Relaxed surfaces of RbAsN2 (Cmce)

Miller indices refer to the conventional cell with roughly a = 5.6 Å, b = 13.2 Å, c = 7.5 Å. A slab's termination, or an adsorbate's site, needn't be the most stable one. Unless it was free, the lattice is the bulk crystal's, which may come from another functional.

A (010) slab (8 As, 16 N and 8 Rb atoms), relaxed in r2SCAN:
32
Lattice="5.6082 0 0 0 7.7211 0 0 0 27.0247" pbc="T T F"
Rb 2.804 4.322 8.033
Rb 0 7.26 8.033
N 1.402 1.93 8.949
N 4.206 1.93 8.949
N 0 4.529 9.126
N 2.804 7.052 9.126
As 2.804 1.107 9.666
As 0 2.753 9.666
As 0 4.986 10.901
As 2.804 6.595 10.901
N 2.804 0.639 11.435
N 0 3.221 11.435
N 1.402 5.791 11.649
N 4.206 5.791 11.649
Rb 0 0.594 12.621
Rb 2.804 3.267 12.621
Rb 0 4.454 14.404
Rb 2.804 7.128 14.404
N 1.402 1.93 15.376
N 4.206 1.93 15.376
N 2.804 4.5 15.59
N 0 7.082 15.59
As 0 1.126 16.123
As 2.804 2.735 16.123
As 2.804 4.968 17.359
As 0 6.614 17.359
N 0 0.669 17.898
N 2.804 3.192 17.898
N 1.402 5.791 18.075
N 4.206 5.791 18.075
Rb 2.804 0.461 18.992
Rb 0 3.4 18.992
